Relaxed surfaces of Mn4FeGe (C2/m)

Miller indices refer to the conventional cell with roughly a = 9.1 Å, b = 3.2 Å, c = 5.8 Å, beta = 108.7°. A slab's termination, or an adsorbate's site, needn't be the most stable one. Unless it was free, the lattice is the bulk crystal's, which may come from another functional.

A (11-2) slab (12 Fe, 12 Ge and 48 Mn atoms), relaxed in r2SCAN:
72
Lattice="9.6021 0 0 3.9892 7.7698 0 0 0 25.1664" pbc="T T F"
Ge 10.447 1.689 6.927
Ge 7.641 5.574 6.927
Mn 3.156 2.998 7.095
Mn 9.951 6.883 7.095
Mn 3.474 0.408 7.165
Mn 8.194 0.475 7.225
Mn 10.269 4.293 7.165
Mn 5.388 4.359 7.225
Fe 5.678 1.71 7.289
Mn 7.955 3.058 7.254
Fe 2.872 5.595 7.289
Mn 5.149 6.943 7.254
Mn 2.202 1.256 9.312
Mn 7.081 1.312 9.342
Mn 9.329 2.546 9.346
Mn 4.522 2.594 9.293
Mn 8.997 5.141 9.312
Mn 4.274 5.196 9.342
Mn 6.522 6.431 9.346
Mn 11.317 6.479 9.293
Ge 1.998 3.844 9.354
Fe 6.766 3.846 9.391
Ge 8.794 7.729 9.354
Fe 13.562 7.731 9.391
Mn 3.626 0.884 11.515
Mn 8.499 0.932 11.49
Fe 1.132 2.197 11.5
Ge 5.898 2.21 11.489
Mn 3.368 3.485 11.546
Mn 8.206 3.505 11.469
Mn 5.693 4.816 11.49
Mn 10.421 4.769 11.515
Fe 7.928 6.082 11.5
Ge 12.694 6.095 11.489
Mn 5.399 7.39 11.469
Mn 10.163 7.37 11.546
Mn 9.602 3.11 13.621
Mn 6.796 6.995 13.621
Ge 0.276 0.501 13.678
Fe 5.042 0.514 13.667
Mn 2.549 1.827 13.651
Mn 7.277 1.779 13.676
Mn 4.764 3.09 13.697
Ge 7.072 4.385 13.678
Fe 11.838 4.399 13.667
Mn 4.471 5.664 13.676
Mn 9.344 5.711 13.651
Mn 11.56 6.975 13.697
Mn 6.448 0.165 15.82
Mn 8.696 1.399 15.825
Fe 6.204 2.749 15.776
Ge 10.972 2.751 15.813
Mn 3.641 4.05 15.82
Mn 5.889 5.284 15.825
Ge 8.166 6.636 15.813
Fe 13 6.634 15.776
Mn 1.653 0.116 15.873
Mn 3.973 1.454 15.855
Mn 8.448 4.001 15.873
Mn 10.768 5.339 15.855
Fe 10.098 1 17.878
Mn 7.582 2.236 17.942
Mn 5.015 3.537 17.912
Fe 7.292 4.885 17.878
Mn 4.776 6.121 17.942
Mn 11.811 7.422 17.912
Mn 2.701 2.302 18.001
Mn 9.496 6.187 18.001
Mn 9.814 3.598 18.071
Mn 7.008 7.483 18.071
Ge 5.329 1.021 18.239
Ge 2.523 4.906 18.239

A (310) slab (12 Fe, 12 Ge and 48 Mn atoms), relaxed in r2SCAN:
72
Lattice="5.7587 0 0 -2.9077 13.0378 0 0 0 25.0559" pbc="T T F"
Ge -0.104 5.347 6.764
Ge 1.321 11.866 6.764
Mn -0.055 0.89 7.142
Fe 2.891 5.327 7.062
Mn 1.371 7.409 7.142
Fe -1.442 11.846 7.062
Mn 2.867 0.963 7.213
Mn 1.385 3.197 7.175
Mn 4.291 3.193 7.237
Mn -1.466 7.482 7.213
Mn -0.043 9.712 7.237
Mn 2.811 9.716 7.175
Mn 1.412 5.25 9.194
Mn 4.283 5.264 9.242
Mn -0.051 11.783 9.242
Mn 2.837 11.769 9.194
Mn 1.432 0.882 9.305
Fe 2.823 3.067 9.306
Mn 2.857 7.401 9.305
Fe -1.51 9.586 9.306
Mn 4.266 0.942 9.381
Ge -0.01 3.112 9.352
Mn -0.067 7.461 9.381
Ge 1.415 9.63 9.352
Mn -0.077 5.021 11.418
Mn 2.874 4.994 11.392
Mn -1.459 11.513 11.392
Mn 1.348 11.54 11.418
Fe 2.839 0.636 11.476
Ge -0.014 0.658 11.507
Mn 1.454 2.809 11.452
Mn 4.244 2.829 11.464
Fe -1.494 7.155 11.476
Ge 1.412 7.177 11.507
Mn -0.089 9.348 11.464
Mn 2.879 9.328 11.452
Ge 1.383 4.651 13.549
Ge 2.808 11.17 13.549
Mn 1.446 0.288 13.638
Mn -0.085 2.5 13.604
Mn 2.884 2.48 13.592
Fe 4.289 4.674 13.58
Mn 2.872 6.807 13.638
Mn -1.449 8.999 13.592
Mn 1.341 9.019 13.604
Fe -0.045 11.193 13.58
Mn 4.253 0.315 13.664
Mn -0.08 6.834 13.664
Ge 1.379 2.198 15.704
Fe 4.304 2.242 15.75
Mn 2.861 4.368 15.675
Ge 2.805 8.717 15.704
Fe -0.029 8.761 15.75
Mn -1.472 10.887 15.675
Mn 2.845 0.046 15.814
Mn -0.063 4.428 15.751
Mn 4.271 6.565 15.814
Mn 1.363 10.946 15.751
Mn 5.716 0.059 15.862
Mn 1.383 6.578 15.862
Mn 2.837 2.116 17.819
Mn 4.26 4.347 17.842
Mn -1.496 8.635 17.819
Mn -0.073 10.866 17.842
Mn -0.016 2.112 17.881
Mn 1.424 4.42 17.914
Mn 1.409 8.631 17.881
Mn 2.849 10.939 17.914
Fe -0.097 6.501 17.994
Fe 1.329 13.02 17.994
Ge 2.899 6.482 18.292
Ge -1.434 13.001 18.292

A (010) slab (8 Fe, 8 Ge and 32 Mn atoms), relaxed in r2SCAN:
48
Lattice="5.7587 0 0 -2.9077 8.542 0 0 0 25.7714" pbc="T T F"
Ge 2.879 0 7.133
Mn 2.837 2.733 7.191
Mn 0.047 2.841 7.182
Mn 2.804 5.701 7.182
Mn 0.014 5.809 7.191
Fe 0 0 7.381
Ge -1.454 4.271 8.692
Mn 1.405 1.413 8.844
Mn 4.344 1.407 8.831
Fe 1.426 4.271 8.758
Mn -1.493 7.135 8.831
Mn 1.446 7.129 8.844
Fe 0 0 10.444
Ge 2.879 0 10.436
Mn 0.015 2.854 10.418
Mn 2.826 2.878 10.421
Mn 0.025 5.664 10.421
Mn 2.836 5.688 10.418
Mn 1.397 1.44 12.059
Mn 4.353 1.422 12.062
Ge -1.454 4.271 12.066
Fe 1.426 4.271 12.083
Mn -1.502 7.12 12.062
Mn 1.454 7.101 12.059
Fe 0 0 13.688
Ge 2.879 0 13.706
Mn 0.029 2.831 13.712
Mn 2.831 2.849 13.71
Mn 0.02 5.693 13.71
Mn 2.823 5.711 13.712
Mn 4.358 1.393 15.35
Ge -1.454 4.271 15.336
Fe 1.426 4.271 15.328
Mn -1.507 7.149 15.35
Mn 1.41 1.417 15.353
Mn 1.441 7.125 15.353
Mn 0.02 2.857 16.928
Mn 2.841 2.863 16.94
Mn 0.01 5.679 16.94
Mn 2.831 5.685 16.928
Fe 0 0 17.014
Ge 2.879 0 17.08
Fe 1.426 4.271 18.389
Mn 1.378 1.429 18.59
Mn 4.347 1.538 18.581
Ge -1.454 4.271 18.638
Mn -1.496 7.004 18.581
Mn 1.473 7.113 18.59

A (210) slab (10 Fe, 10 Ge and 40 Mn atoms), relaxed in r2SCAN:
60
Lattice="5.7587 0 0 -2.9077 10.7743 0 0 0 26.8777" pbc="T T F"
Ge -0.01 4.484 7.267
Mn -1.474 6.583 7.372
Mn 1.4 6.609 7.354
Fe 2.831 4.536 7.629
Mn 4.263 2.505 8.045
Mn 1.428 2.475 8.062
Mn -0.026 0.266 8.462
Mn 2.868 0.301 8.509
Ge 1.383 8.956 8.513
Fe -1.49 8.902 8.79
Mn 2.847 6.896 9.456
Mn -0.05 6.963 9.5
Mn 1.398 4.799 9.745
Mn 4.293 4.828 9.752
Ge -0.04 2.732 10.19
Fe 2.851 2.722 10.202
Mn 1.438 0.609 10.589
Mn 4.264 0.649 10.652
Mn 2.839 9.262 10.929
Mn -0.055 9.293 10.963
Fe -1.495 7.154 11.552
Ge 1.406 7.212 11.586
Mn 2.875 5.03 11.902
Mn -0.072 5.058 11.925
Mn 1.45 2.899 12.34
Mn 4.248 2.92 12.36
Ge -0.019 0.792 12.795
Fe 2.842 0.769 12.775
Mn -1.456 9.409 13.134
Mn 1.345 9.443 13.162
Mn -0.083 7.289 13.743
Mn 2.875 7.255 13.716
Ge 1.388 5.133 14.083
Fe 4.286 5.155 14.103
Mn -0.081 3.025 14.538
Mn 2.879 3.004 14.518
Mn 1.441 0.866 14.953
Mn 4.253 0.894 14.976
Fe -0.044 9.545 15.326
Ge 2.814 9.486 15.292
Mn -1.484 7.405 15.914
Mn 1.381 7.437 15.949
Mn 2.863 5.276 16.226
Mn -0.069 5.316 16.288
Ge 1.408 3.193 16.689
Fe 4.277 3.203 16.677
Mn -0.029 1.126 17.133
Mn 2.835 1.097 17.126
Mn -1.488 9.737 17.378
Mn 1.373 9.803 17.421
Fe -0.049 7.797 18.087
Mn -1.499 5.625 18.369
Mn 1.395 5.659 18.415
Ge 2.837 7.743 18.364
Mn -0.059 3.45 18.818
Mn 2.865 3.42 18.833
Fe 4.295 1.388 19.249
Mn -0.064 10.115 19.506
Mn 2.82 10.09 19.523
Ge 1.38 1.44 19.61
